Relaxed structures from a DFT study of a Mo vacancy near the interface of h-BN on monolayer MoS2

They can include metastable forms and reference structures, such as a clean host or a free molecule. Learned potentials proposed many of the starting structures, and made any amorphous part.

A periodic cell (B126Mo25N126S52, charge +1, net moment 1 μB), relaxed in HSE06+D3(BJ):
329
Lattice="11.4384 0 0 0 19.8119 0 0 0 16.3476" pbc="T T T"
S 9.759 0.56 1.537
S 6.68 1.342 1.543
S 3.616 2.112 1.541
S 0.53 2.79 1.543
S 8.872 3.575 1.545
S 2.726 5.164 1.549
S 11.071 5.726 1.524
S 4.975 7.459 1.528
S 10.096 9.104 1.538
S 4.042 10.552 1.52
S 0.93 11.309 1.543
S 9.273 12.104 1.544
S 6.222 12.838 1.536
S 3.152 13.582 1.547
S 0.07 14.342 1.543
S 8.425 15.108 1.541
S 5.35 15.856 1.543
S 2.275 16.603 1.542
S 10.636 17.361 1.543
S 7.555 18.125 1.541
S 4.478 18.884 1.543
S 1.407 19.621 1.542
S 5.822 4.408 1.551
S 8.08 6.704 1.57
S 7.069 9.793 1.56
S 1.532 8.136 2.047
Mo 8.001 0.076 3.08
Mo 4.923 0.843 3.08
Mo 1.867 1.57 3.08
Mo 10.201 2.311 3.08
Mo 7.118 3.111 3.08
Mo 4.047 3.887 3.08
Mo 0.92 4.561 3.08
Mo 9.357 5.329 3.08
Mo 6.286 6.192 3.08
Mo 3.304 6.89 3.08
Mo 8.442 8.568 3.081
Mo 5.306 9.251 3.081
Mo 2.33 10.144 3.081
Mo 10.575 10.837 3.082
Mo 7.519 11.581 3.082
Mo 4.48 12.32 3.082
Mo 1.385 13.078 3.082
Mo 9.741 13.858 3.081
Mo 6.668 14.598 3.081
Mo 3.595 15.348 3.081
Mo 0.516 16.104 3.081
Mo 8.873 16.869 3.081
Mo 5.797 17.623 3.081
Mo 2.723 18.368 3.08
Mo 11.082 19.124 3.08
S 1.53 8.135 4.113
S 9.759 0.56 4.624
S 6.68 1.343 4.617
S 3.615 2.112 4.619
S 0.53 2.791 4.617
S 8.872 3.575 4.615
S 5.821 4.407 4.609
S 2.726 5.164 4.611
S 11.071 5.725 4.636
S 8.08 6.703 4.592
S 4.974 7.459 4.633
S 10.095 9.104 4.625
S 7.068 9.793 4.603
S 4.042 10.551 4.642
S 0.93 11.308 4.619
S 9.273 12.104 4.619
S 6.222 12.838 4.627
S 3.152 13.582 4.616
S 0.07 14.343 4.62
S 8.425 15.109 4.621
S 5.35 15.856 4.62
S 2.275 16.604 4.619
S 10.636 17.362 4.619
S 7.555 18.126 4.62
S 4.478 18.884 4.617
S 1.406 19.621 4.619
N 8.823 0.353 7.93
B 2.562 0.824 7.919
B 0.11 1.296 7.881
N 3.923 1.296 7.939
N 1.472 1.768 7.881
B 9.096 1.768 7.903
B 6.645 2.239 7.927
N 10.458 2.24 7.873
B 4.195 2.711 7.91
N 8.007 2.711 7.902
B 1.744 3.183 7.886
N 5.556 3.183 7.902
N 3.106 3.655 7.886
B 10.731 3.656 7.888
N 0.655 4.128 7.888
B 8.281 4.127 7.897
B 5.83 4.598 7.883
N 9.642 4.599 7.903
B 3.377 5.07 7.888
N 7.191 5.071 7.885
B 0.926 5.543 7.913
N 4.739 5.543 7.872
N 2.288 6.015 7.901
B 9.915 6.014 7.931
B 7.465 6.486 7.902
N 11.276 6.487 7.944
B 5.013 6.958 7.881
N 8.826 6.958 7.935
B 2.561 7.429 7.897
N 6.375 7.43 7.885
B 0.107 7.901 7.942
N 3.922 7.902 7.882
N 1.471 8.373 7.89
B 9.098 8.372 7.946
B 6.648 8.845 7.894
B 4.195 9.317 7.888
N 8.009 9.316 7.918
B 1.742 9.79 7.917
N 5.557 9.788 7.874
N 3.104 10.26 7.899
N 0.654 10.731 7.941
B 8.281 10.731 7.911
B 5.83 11.204 7.877
N 9.642 11.202 7.93
B 3.378 11.676 7.895
N 7.191 11.675 7.88
B 0.926 12.146 7.919
N 4.74 12.148 7.875
N 2.288 12.618 7.898
B 9.914 12.618 7.912
B 7.463 13.091 7.894
N 11.276 13.09 7.905
B 5.013 13.564 7.898
N 8.825 13.562 7.897
B 2.562 14.034 7.9
N 6.374 14.035 7.904
B 0.11 14.506 7.894
N 3.924 14.506 7.91
N 1.472 14.977 7.893
B 9.097 14.978 7.91
N 10.459 15.449 7.893
B 6.646 15.451 7.944
B 4.196 15.922 7.948
N 8.008 15.922 7.94
B 1.745 16.393 7.912
N 3.107 16.864 7.946
B 10.731 16.865 7.903
N 0.655 17.336 7.899
N 9.641 17.808 7.924
B 0.928 18.75 7.906
N 2.29 19.221 7.929
B 9.913 19.222 7.915
N 11.276 19.694 7.888
B 5.012 0.353 7.975
N 6.373 0.825 7.969
N 10.46 8.844 7.971
B 10.73 10.258 7.952
N 5.558 16.393 7.975
B 8.28 17.337 7.956
B 5.829 17.808 7.996
B 3.379 18.279 7.963
N 7.191 18.279 7.991
N 4.74 18.75 7.996
B 7.462 19.694 7.97
N 5.011 0.355 11.254
B 8.824 0.354 11.254
N 2.56 0.826 11.254
B 6.373 0.826 11.254
N 0.109 1.298 11.253
B 3.922 1.298 11.253
B 1.471 1.769 11.253
N 9.096 1.77 11.253
N 6.645 2.242 11.253
B 10.458 2.241 11.253
N 4.194 2.713 11.253
B 8.007 2.713 11.253
N 1.743 3.185 11.253
B 5.556 3.185 11.253
B 3.105 3.656 11.253
N 10.73 3.657 11.253
B 0.654 4.128 11.253
N 8.279 4.128 11.253
N 5.828 4.6 11.253
B 9.641 4.6 11.254
N 3.377 5.072 11.254
B 7.19 5.072 11.254
N 0.926 5.543 11.254
B 4.739 5.543 11.254
B 2.288 6.015 11.254
N 9.913 6.015 11.254
N 7.462 6.487 11.254
B 11.275 6.487 11.254
N 5.011 6.958 11.254
B 8.824 6.959 11.254
N 2.56 7.43 11.254
B 6.373 7.43 11.254
N 0.109 7.902 11.255
B 3.922 7.902 11.255
B 1.47 8.374 11.255
N 9.096 8.374 11.255
N 6.645 8.845 11.255
B 10.458 8.845 11.255
N 4.194 9.317 11.255
B 8.007 9.317 11.255
N 1.743 9.789 11.255
B 5.556 9.789 11.255
B 3.105 10.261 11.255
N 10.73 10.261 11.255
B 0.653 10.733 11.256
N 8.279 10.732 11.256
N 5.828 11.204 11.256
B 9.641 11.204 11.256
N 3.377 11.676 11.256
B 7.19 11.676 11.256
N 0.926 12.148 11.256
B 4.739 12.148 11.256
B 2.288 12.619 11.256
N 9.913 12.619 11.256
N 7.462 13.091 11.256
B 11.275 13.091 11.256
N 5.011 13.562 11.256
B 8.824 13.563 11.256
N 2.56 14.034 11.256
B 6.373 14.034 11.256
N 0.109 14.506 11.255
B 3.922 14.506 11.255
B 1.47 14.978 11.255
N 9.096 14.977 11.255
N 6.645 15.449 11.255
B 10.458 15.449 11.255
N 4.194 15.921 11.255
B 8.007 15.921 11.255
N 1.743 16.393 11.255
B 5.556 16.393 11.255
B 3.104 16.864 11.255
N 10.73 16.864 11.255
B 0.653 17.336 11.255
N 8.279 17.336 11.255
N 5.828 17.808 11.254
B 9.641 17.808 11.254
N 3.377 18.279 11.254
B 7.19 18.279 11.254
N 0.926 18.751 11.254
B 4.739 18.751 11.254
B 2.287 19.223 11.254
N 9.913 19.223 11.254
N 7.462 19.695 11.254
B 11.275 19.695 11.254
B 5.012 0.353 14.532
N 6.373 0.825 14.538
N 10.459 8.844 14.539
N 5.557 16.393 14.535
B 5.829 17.808 14.513
B 3.379 18.279 14.546
N 7.19 18.28 14.518
N 4.74 18.75 14.512
B 7.462 19.694 14.537
N 8.823 0.354 14.578
B 2.561 0.824 14.588
B 0.109 1.297 14.626
N 3.923 1.296 14.568
N 1.472 1.768 14.625
B 9.096 1.768 14.604
B 6.645 2.239 14.58
N 10.458 2.24 14.634
B 4.194 2.711 14.597
N 8.007 2.712 14.605
B 1.743 3.184 14.621
N 5.556 3.183 14.605
N 3.105 3.656 14.621
B 10.73 3.656 14.619
N 0.654 4.128 14.618
B 8.28 4.127 14.61
B 5.829 4.598 14.624
N 9.642 4.599 14.604
B 3.377 5.071 14.619
N 7.191 5.071 14.622
B 0.925 5.543 14.594
N 4.739 5.543 14.636
N 2.288 6.015 14.607
B 9.914 6.014 14.577
B 7.465 6.486 14.606
N 11.276 6.487 14.565
B 5.013 6.958 14.627
N 8.825 6.958 14.574
B 2.56 7.429 14.612
N 6.374 7.43 14.624
B 0.107 7.901 14.568
N 3.922 7.902 14.627
N 1.47 8.373 14.62
B 9.098 8.373 14.563
B 6.647 8.845 14.616
B 4.194 9.318 14.622
N 8.008 9.316 14.592
B 1.742 9.79 14.594
N 5.556 9.788 14.637
N 3.104 10.26 14.612
B 10.73 10.259 14.559
N 0.653 10.731 14.57
B 8.281 10.731 14.6
B 5.829 11.205 14.634
N 9.642 11.203 14.581
B 3.377 11.677 14.617
N 7.191 11.675 14.632
B 0.926 12.147 14.592
N 4.739 12.148 14.637
N 2.288 12.618 14.613
B 9.913 12.618 14.6
B 7.463 13.091 14.617
N 11.275 13.09 14.606
B 5.012 13.564 14.614
N 8.825 13.562 14.614
B 2.561 14.035 14.611
N 6.374 14.035 14.607
B 0.109 14.506 14.617
N 3.923 14.507 14.601
N 1.472 14.977 14.617
B 9.096 14.979 14.601
N 10.458 15.45 14.617
B 6.646 15.451 14.566
B 4.196 15.922 14.562
N 8.007 15.922 14.57
B 1.745 16.393 14.598
N 3.107 16.864 14.563
B 10.731 16.865 14.606
N 0.655 17.336 14.61
B 8.279 17.337 14.553
N 9.641 17.808 14.585
B 0.927 18.751 14.602
N 2.289 19.222 14.579
B 9.913 19.223 14.592
N 11.275 19.694 14.62

A periodic cell (B126Mo25N126S52, charge -2), relaxed in HSE06+D3(BJ):
329
Lattice="11.4384 0 0 0 19.8119 0 0 0 16.3476" pbc="T T T"
S 9.624 0.636 1.541
S 6.547 1.421 1.546
S 3.485 2.178 1.55
S 0.411 2.873 1.543
S 8.759 3.653 1.545
S 2.621 5.19 1.534
S 4.819 7.52 1.541
S 3.866 10.6 1.534
S 0.781 11.402 1.532
S 9.125 12.185 1.542
S 6.064 12.902 1.536
S 3.004 13.645 1.55
S 11.35 14.415 1.546
S 8.262 15.182 1.539
S 5.194 15.925 1.543
S 2.123 16.67 1.543
S 10.484 17.43 1.544
S 7.405 18.2 1.543
S 4.331 18.954 1.545
S 1.262 19.687 1.54
S 5.72 4.5 1.557
S 10.966 5.838 1.557
S 7.991 6.806 1.582
S 9.966 9.205 1.555
S 6.917 9.876 1.554
S 1.318 8.176 2.067
Mo 7.861 0.148 3.08
Mo 4.79 0.909 3.08
Mo 1.722 1.627 3.08
Mo 10.078 2.387 3.08
Mo 7.001 3.185 3.08
Mo 3.947 3.954 3.08
Mo 0.894 4.625 3.08
Mo 9.282 5.394 3.079
Mo 6.181 6.286 3.08
Mo 3.105 6.919 3.08
Mo 8.309 8.687 3.079
Mo 5.169 9.323 3.08
Mo 2.113 10.201 3.079
Mo 10.466 10.958 3.08
Mo 7.369 11.658 3.08
Mo 4.327 12.377 3.079
Mo 1.235 13.156 3.08
Mo 9.574 13.939 3.08
Mo 6.508 14.668 3.08
Mo 3.442 15.416 3.08
Mo 0.363 16.175 3.08
Mo 8.717 16.94 3.08
Mo 5.646 17.692 3.08
Mo 2.574 18.434 3.08
Mo 10.939 19.19 3.08
S 1.317 8.176 4.092
S 9.624 0.636 4.619
S 6.547 1.421 4.614
S 3.485 2.178 4.61
S 0.411 2.873 4.616
S 8.759 3.653 4.614
S 5.72 4.5 4.602
S 2.621 5.19 4.625
S 10.966 5.838 4.602
S 7.991 6.806 4.577
S 4.819 7.52 4.618
S 9.965 9.205 4.604
S 6.917 9.876 4.605
S 3.866 10.6 4.625
S 0.781 11.402 4.628
S 9.125 12.185 4.617
S 6.064 12.902 4.623
S 3.004 13.645 4.609
S 11.35 14.415 4.614
S 8.262 15.182 4.62
S 5.194 15.925 4.617
S 2.123 16.669 4.616
S 10.484 17.43 4.615
S 7.405 18.2 4.617
S 4.331 18.954 4.614
S 1.262 19.686 4.619
B 2.603 0.804 7.907
B 0.151 1.277 7.886
N 3.965 1.275 7.933
N 1.513 1.747 7.886
B 9.138 1.748 7.918
B 6.687 2.219 7.927
N 10.499 2.22 7.894
B 4.236 2.691 7.904
N 8.048 2.69 7.917
B 1.785 3.164 7.889
N 5.598 3.162 7.904
N 3.147 3.635 7.897
B 10.773 3.637 7.894
N 0.697 4.107 7.906
B 8.323 4.107 7.893
B 5.871 4.579 7.878
N 9.684 4.578 7.911
N 7.233 5.05 7.883
B 3.419 5.051 7.896
B 0.968 5.523 7.924
N 4.781 5.522 7.888
N 2.33 5.995 7.929
B 9.957 5.994 7.921
B 7.507 6.466 7.887
B 5.054 6.938 7.889
N 8.868 6.937 7.925
B 2.603 7.408 7.921
N 6.416 7.409 7.89
B 0.149 7.88 7.944
N 3.964 7.881 7.921
N 1.513 8.352 7.917
B 9.14 8.352 7.925
B 6.689 8.824 7.889
B 4.236 9.296 7.911
N 8.05 9.295 7.909
B 1.785 9.768 7.931
N 5.598 9.768 7.895
N 3.146 10.239 7.933
B 10.772 10.237 7.938
N 0.695 10.71 7.948
B 8.323 10.709 7.895
B 5.871 11.182 7.883
N 9.684 11.182 7.921
B 3.419 11.654 7.906
N 7.233 11.654 7.882
B 0.967 12.124 7.912
N 4.781 12.126 7.894
N 2.329 12.597 7.906
B 9.955 12.596 7.902
B 7.505 13.069 7.896
N 11.317 13.069 7.903
B 5.054 13.541 7.902
N 8.866 13.542 7.907
B 2.603 14.012 7.891
N 6.416 14.014 7.919
B 0.151 14.484 7.887
N 3.965 14.485 7.913
N 1.513 14.956 7.888
B 9.138 14.957 7.921
N 10.5 15.429 7.908
B 4.238 15.9 7.939
B 1.786 16.371 7.897
N 3.148 16.843 7.934
B 10.772 16.844 7.912
N 0.696 17.315 7.9
B 3.421 18.258 7.945
B 0.968 18.73 7.899
N 2.331 19.2 7.919
B 9.954 19.202 7.934
N 11.316 19.673 7.903
B 5.053 0.332 7.968
N 8.865 0.333 7.958
N 6.414 0.803 7.979
N 11.319 6.466 7.957
N 10.501 8.823 7.965
B 6.688 15.429 7.955
N 8.049 15.901 7.967
N 5.599 16.372 7.983
B 8.321 17.315 7.978
B 5.871 17.786 7.999
N 9.682 17.787 7.953
N 7.232 18.258 8.013
N 4.782 18.729 7.992
B 7.504 19.673 7.985
N 5.053 0.333 11.253
B 8.866 0.333 11.253
N 2.602 0.804 11.253
B 6.415 0.805 11.253
N 0.151 1.276 11.253
B 3.964 1.276 11.253
B 1.513 1.748 11.253
N 9.139 1.748 11.253
N 6.687 2.22 11.253
B 10.5 2.22 11.253
N 4.236 2.691 11.253
B 8.049 2.692 11.253
N 1.785 3.162 11.253
B 5.598 3.163 11.253
B 3.147 3.635 11.253
N 10.773 3.634 11.253
B 0.696 4.106 11.253
N 8.321 4.106 11.253
N 5.87 4.578 11.253
B 9.683 4.578 11.253
N 3.419 5.049 11.253
B 7.232 5.05 11.253
N 0.968 5.521 11.253
B 4.781 5.521 11.253
B 2.33 5.993 11.253
N 9.955 5.993 11.253
N 7.504 6.465 11.253
B 11.317 6.464 11.253
N 5.053 6.936 11.254
B 8.866 6.936 11.253
N 2.602 7.408 11.253
B 6.415 7.408 11.253
N 0.151 7.88 11.253
B 3.964 7.879 11.253
B 1.512 8.351 11.253
N 9.138 8.351 11.253
N 6.687 8.823 11.253
B 10.5 8.823 11.253
N 4.236 9.295 11.253
B 8.049 9.294 11.253
N 1.785 9.766 11.253
B 5.598 9.766 11.253
B 3.147 10.238 11.253
N 10.772 10.238 11.253
B 0.695 10.71 11.253
N 8.321 10.71 11.253
N 5.87 11.182 11.253
B 9.683 11.181 11.253
N 3.419 11.653 11.253
B 7.232 11.653 11.253
N 0.968 12.125 11.253
B 4.781 12.125 11.253
B 2.33 12.597 11.253
N 9.956 12.597 11.253
N 7.505 13.068 11.253
B 11.317 13.068 11.253
N 5.053 13.54 11.253
B 8.866 13.54 11.253
N 2.602 14.012 11.253
B 6.415 14.012 11.253
N 0.151 14.484 11.253
B 3.964 14.483 11.253
B 1.513 14.955 11.253
N 9.139 14.955 11.253
N 6.688 15.427 11.253
B 10.5 15.427 11.253
N 4.236 15.899 11.253
B 8.049 15.899 11.253
N 1.785 16.37 11.253
B 5.598 16.37 11.253
B 3.147 16.842 11.253
N 10.773 16.842 11.253
B 0.696 17.314 11.253
N 8.322 17.314 11.253
N 5.87 17.786 11.253
B 9.683 17.786 11.253
N 3.419 18.257 11.253
B 7.232 18.258 11.253
N 0.968 18.729 11.253
B 4.781 18.729 11.253
B 2.33 19.201 11.253
N 9.956 19.201 11.253
N 7.505 19.673 11.253
B 11.317 19.673 11.253
B 5.053 0.331 14.539
N 8.865 0.332 14.549
N 6.414 0.803 14.528
N 10.501 8.822 14.542
N 8.049 15.9 14.54
N 5.599 16.371 14.523
B 8.321 17.315 14.529
B 5.871 17.785 14.508
N 7.232 18.257 14.493
N 4.782 18.728 14.515
B 7.504 19.672 14.522
B 2.603 0.803 14.6
B 0.151 1.276 14.62
N 3.965 1.274 14.574
N 1.513 1.746 14.62
B 9.138 1.747 14.589
B 6.687 2.218 14.58
N 10.499 2.219 14.613
B 4.236 2.69 14.603
N 8.048 2.689 14.59
B 1.785 3.163 14.618
N 5.598 3.161 14.603
N 3.147 3.634 14.61
B 10.773 3.636 14.613
N 0.697 4.106 14.601
B 8.323 4.106 14.614
B 5.871 4.578 14.629
N 9.684 4.577 14.596
N 7.233 5.049 14.624
B 3.419 5.05 14.611
B 0.968 5.522 14.584
N 4.781 5.522 14.619
N 2.33 5.994 14.579
B 9.957 5.993 14.586
B 7.507 6.465 14.621
N 11.319 6.465 14.551
B 5.054 6.937 14.617
N 8.868 6.936 14.582
B 2.603 7.408 14.587
N 6.416 7.408 14.617
B 0.149 7.879 14.563
N 3.964 7.88 14.586
N 1.513 8.351 14.591
B 9.14 8.351 14.582
B 6.689 8.823 14.618
B 4.236 9.295 14.596
N 8.05 9.294 14.598
B 1.785 9.767 14.576
N 5.598 9.767 14.612
N 3.146 10.238 14.574
B 10.772 10.236 14.569
N 0.695 10.709 14.56
B 8.323 10.708 14.612
B 5.871 11.181 14.624
N 9.684 11.181 14.585
B 3.419 11.653 14.601
N 7.233 11.654 14.624
B 0.967 12.123 14.595
N 4.781 12.126 14.612
N 2.329 12.596 14.601
B 9.955 12.595 14.605
B 7.505 13.068 14.611
N 11.317 13.068 14.604
B 5.054 13.54 14.605
N 8.866 13.541 14.6
B 2.603 14.011 14.615
N 6.416 14.013 14.588
B 0.151 14.483 14.62
N 3.965 14.484 14.594
N 1.513 14.955 14.619
B 9.138 14.956 14.585
B 6.688 15.428 14.551
N 10.5 15.428 14.599
B 4.238 15.899 14.567
B 1.786 16.37 14.61
N 3.148 16.842 14.572
B 10.772 16.843 14.595
N 0.696 17.314 14.606
N 9.682 17.786 14.554
B 3.421 18.257 14.562
B 0.968 18.729 14.607
N 2.331 19.2 14.588
B 9.954 19.201 14.573
N 11.316 19.672 14.604

A periodic cell (B126Mo25N126S52, charge -4), relaxed in HSE06+D3(BJ):
329
Lattice="11.4384 0 0 0 19.8119 0 0 0 16.3476" pbc="T T T"
S 9.742 0.741 1.544
S 6.661 1.533 1.549
S 0.513 2.993 1.546
S 8.867 3.766 1.547
S 5.031 7.672 1.549
S 7.132 10 1.539
S 4.101 10.742 1.54
S 9.301 12.282 1.54
S 6.241 13.025 1.534
S 3.15 13.744 1.546
S 0.075 14.496 1.549
S 8.421 15.289 1.541
S 5.334 16.037 1.546
S 2.26 16.777 1.546
S 10.624 17.531 1.547
S 7.535 18.307 1.546
S 4.455 19.075 1.549
S 1.384 19.804 1.546
S 3.593 2.324 1.557
S 5.821 4.617 1.557
S 2.709 5.406 1.575
S 11.085 5.99 1.575
S 8.115 6.912 1.57
S 1.994 8.451 1.568
S 10.161 9.275 1.568
S 0.968 11.424 1.563
Mo 7.98 0.256 3.082
Mo 4.902 1.034 3.082
Mo 1.833 1.752 3.081
Mo 10.186 2.493 3.081
Mo 7.108 3.295 3.08
Mo 4.045 4.109 3.08
Mo 0.936 4.765 3.079
Mo 9.371 5.521 3.079
Mo 6.331 6.396 3.078
Mo 3.264 7.202 3.078
Mo 8.464 8.762 3.077
Mo 5.413 9.476 3.077
Mo 2.372 10.201 3.077
Mo 10.597 11.005 3.077
Mo 7.551 11.776 3.078
Mo 4.509 12.515 3.078
Mo 1.398 13.227 3.079
Mo 9.737 14.038 3.079
Mo 6.667 14.787 3.08
Mo 3.581 15.521 3.08
Mo 0.507 16.27 3.081
Mo 8.858 17.047 3.081
Mo 5.775 17.807 3.082
Mo 2.701 18.547 3.082
Mo 11.063 19.296 3.082
S 9.742 0.742 4.62
S 6.661 1.534 4.614
S 3.593 2.325 4.605
S 0.513 2.995 4.615
S 8.867 3.768 4.613
S 5.821 4.619 4.602
S 2.709 5.407 4.583
S 11.085 5.99 4.583
S 8.115 6.913 4.586
S 5.031 7.673 4.607
S 1.993 8.451 4.586
S 10.161 9.275 4.587
S 7.132 9.999 4.616
S 4.101 10.741 4.615
S 0.968 11.423 4.593
S 9.301 12.281 4.616
S 6.241 13.024 4.623
S 3.15 13.742 4.612
S 0.075 14.494 4.61
S 8.421 15.287 4.619
S 5.334 16.035 4.615
S 2.26 16.776 4.615
S 10.624 17.53 4.615
S 7.535 18.306 4.617
S 4.455 19.075 4.614
S 1.385 19.804 4.617
N 8.822 0.296 7.939
B 2.56 0.769 7.905
B 0.108 1.242 7.88
N 3.921 1.239 7.926
N 1.471 1.712 7.89
B 9.095 1.713 7.9
B 6.644 2.184 7.904
N 10.457 2.184 7.892
B 4.193 2.657 7.886
N 8.006 2.655 7.904
B 1.742 3.131 7.89
N 5.555 3.126 7.886
N 3.104 3.6 7.894
B 10.731 3.603 7.9
N 0.654 4.072 7.924
B 8.281 4.073 7.886
B 5.829 4.545 7.861
N 9.642 4.543 7.926
B 3.376 5.018 7.89
N 7.191 5.014 7.883
B 0.926 5.49 7.943
N 4.739 5.487 7.882
N 2.288 5.959 7.948
B 9.917 5.96 7.94
B 7.466 6.431 7.889
B 5.011 6.904 7.879
N 8.826 6.901 7.946
B 2.559 7.375 7.937
N 6.375 7.373 7.89
N 3.922 7.845 7.919
B 9.099 8.316 7.935
B 6.647 8.788 7.88
B 4.193 9.259 7.889
N 8.008 9.259 7.913
B 1.742 9.729 7.931
N 5.556 9.731 7.878
N 3.104 10.203 7.915
B 10.73 10.199 7.928
N 0.653 10.673 7.934
B 8.281 10.672 7.889
B 5.829 11.145 7.87
N 9.641 11.146 7.915
B 3.377 11.615 7.883
N 7.191 11.619 7.885
B 0.925 12.085 7.882
N 4.739 12.091 7.889
N 2.288 12.561 7.888
B 9.913 12.558 7.884
B 7.463 13.032 7.901
N 11.275 13.033 7.881
B 5.012 13.504 7.912
N 8.823 13.506 7.909
B 2.561 13.974 7.888
N 6.373 13.978 7.942
B 0.108 14.446 7.871
N 3.923 14.449 7.933
N 1.471 14.92 7.89
B 9.095 14.919 7.918
N 10.457 15.393 7.901
B 1.744 16.334 7.905
B 10.729 16.807 7.903
N 0.653 17.278 7.904
N 9.639 17.751 7.942
B 0.926 18.694 7.898
N 2.288 19.164 7.927
B 9.911 19.166 7.916
N 11.274 19.637 7.895
B 5.01 0.296 7.957
N 6.371 0.767 7.962
N 11.276 6.43 7.994
B 0.11 7.845 7.981
N 1.47 8.317 7.989
N 10.459 8.787 7.985
B 6.645 15.391 7.973
B 4.195 15.862 7.962
N 8.006 15.865 7.977
N 5.556 16.335 8.01
N 3.106 16.806 7.959
B 8.278 17.279 7.973
B 5.827 17.75 8.007
B 3.377 18.221 7.957
N 7.189 18.222 8.011
N 4.738 18.693 8.001
B 7.461 19.637 7.966
N 5.007 0.296 11.256
B 8.82 0.297 11.256
N 2.556 0.767 11.256
B 6.369 0.768 11.256
N 0.105 1.239 11.256
B 3.918 1.24 11.256
B 1.467 1.712 11.256
N 9.093 1.711 11.256
N 6.641 2.183 11.256
B 10.454 2.184 11.256
N 4.19 2.654 11.255
B 8.003 2.655 11.255
N 1.739 3.126 11.255
B 5.552 3.127 11.255
B 3.101 3.599 11.255
N 10.726 3.597 11.255
B 0.65 4.07 11.254
N 8.275 4.069 11.254
N 5.824 4.541 11.254
B 9.637 4.542 11.254
N 3.373 5.012 11.254
B 7.186 5.013 11.254
N 0.922 5.484 11.253
B 4.734 5.485 11.253
B 2.283 5.957 11.253
N 9.909 5.956 11.253
N 7.458 6.427 11.252
B 11.271 6.428 11.252
N 5.007 6.899 11.252
B 8.82 6.899 11.252
N 2.556 7.371 11.252
B 6.368 7.371 11.252
N 0.105 7.843 11.251
B 3.917 7.842 11.251
B 1.466 8.314 11.251
N 9.092 8.314 11.251
N 6.641 8.786 11.251
B 10.454 8.786 11.251
N 4.19 9.258 11.251
B 8.003 9.257 11.251
N 1.739 9.73 11.251
B 5.551 9.729 11.251
B 3.1 10.2 11.251
N 10.726 10.202 11.251
B 0.649 10.672 11.251
N 8.275 10.673 11.25
N 5.824 11.145 11.251
B 9.637 11.143 11.251
N 3.373 11.617 11.251
B 7.186 11.615 11.251
N 0.922 12.089 11.251
B 4.735 12.087 11.251
B 2.284 12.559 11.251
N 9.91 12.56 11.251
N 7.459 13.031 11.251
B 11.271 13.03 11.252
N 5.007 13.503 11.252
B 8.82 13.502 11.252
N 2.556 13.975 11.252
B 6.369 13.974 11.252
N 0.105 14.447 11.253
B 3.918 14.446 11.253
B 1.467 14.918 11.253
N 9.093 14.918 11.253
N 6.642 15.39 11.254
B 10.454 15.39 11.254
N 4.19 15.862 11.254
B 8.004 15.861 11.254
N 1.739 16.334 11.254
B 5.552 16.333 11.255
B 3.101 16.805 11.255
N 10.727 16.805 11.255
B 0.65 17.277 11.255
N 8.276 17.277 11.255
N 5.824 17.749 11.256
B 9.637 17.749 11.255
N 3.373 18.221 11.256
B 7.186 18.221 11.256
N 0.922 18.692 11.256
B 4.735 18.693 11.256
B 2.284 19.165 11.256
N 9.91 19.164 11.256
N 7.459 19.636 11.256
B 11.271 19.637 11.256
N 6.371 0.767 14.55
N 11.276 6.43 14.511
B 0.11 7.845 14.522
N 1.47 8.316 14.514
N 10.459 8.787 14.517
B 6.645 15.391 14.535
B 4.195 15.862 14.546
N 8.006 15.865 14.531
N 5.556 16.335 14.499
B 8.277 17.279 14.538
B 5.827 17.75 14.504
N 7.188 18.222 14.5
N 4.738 18.692 14.511
B 7.46 19.637 14.546
B 5.01 0.296 14.555
N 8.822 0.296 14.574
B 2.559 0.769 14.607
B 0.108 1.242 14.632
N 3.921 1.239 14.585
N 1.471 1.711 14.622
B 9.095 1.713 14.612
B 6.644 2.184 14.607
N 10.457 2.184 14.62
B 4.193 2.657 14.624
N 8.006 2.655 14.607
B 1.742 3.13 14.621
N 5.555 3.126 14.624
N 3.104 3.6 14.616
B 10.731 3.603 14.61
N 0.654 4.072 14.585
B 8.281 4.073 14.622
B 5.829 4.545 14.647
N 9.642 4.543 14.582
B 3.376 5.018 14.617
N 7.191 5.014 14.624
B 0.926 5.489 14.563
N 4.738 5.487 14.625
N 2.287 5.959 14.558
B 9.917 5.959 14.565
B 7.466 6.431 14.616
B 5.011 6.904 14.625
N 8.826 6.901 14.558
B 2.559 7.375 14.567
N 6.374 7.373 14.613
N 3.921 7.845 14.584
B 9.099 8.316 14.567
B 6.647 8.788 14.622
B 4.193 9.259 14.613
N 8.008 9.259 14.588
B 1.742 9.728 14.57
N 5.556 9.731 14.623
N 3.104 10.203 14.587
B 10.73 10.199 14.574
N 0.653 10.673 14.568
B 8.281 10.672 14.613
B 5.829 11.145 14.632
N 9.641 11.146 14.586
B 3.377 11.615 14.619
N 7.191 11.619 14.617
B 0.925 12.085 14.621
N 4.739 12.091 14.613
N 2.288 12.561 14.615
B 9.912 12.558 14.619
B 7.462 13.032 14.602
N 11.274 13.033 14.622
B 5.012 13.504 14.592
N 8.823 13.506 14.595
B 2.561 13.974 14.617
N 6.373 13.978 14.562
B 0.108 14.446 14.635
N 3.923 14.449 14.572
N 1.471 14.92 14.616
B 9.095 14.919 14.589
N 10.457 15.392 14.606
B 1.743 16.334 14.604
N 3.105 16.806 14.551
B 10.729 16.806 14.607
N 0.653 17.278 14.606
N 9.639 17.75 14.569
B 3.377 18.221 14.554
B 0.926 18.693 14.614
N 2.288 19.164 14.585
B 9.911 19.166 14.596
N 11.274 19.636 14.618
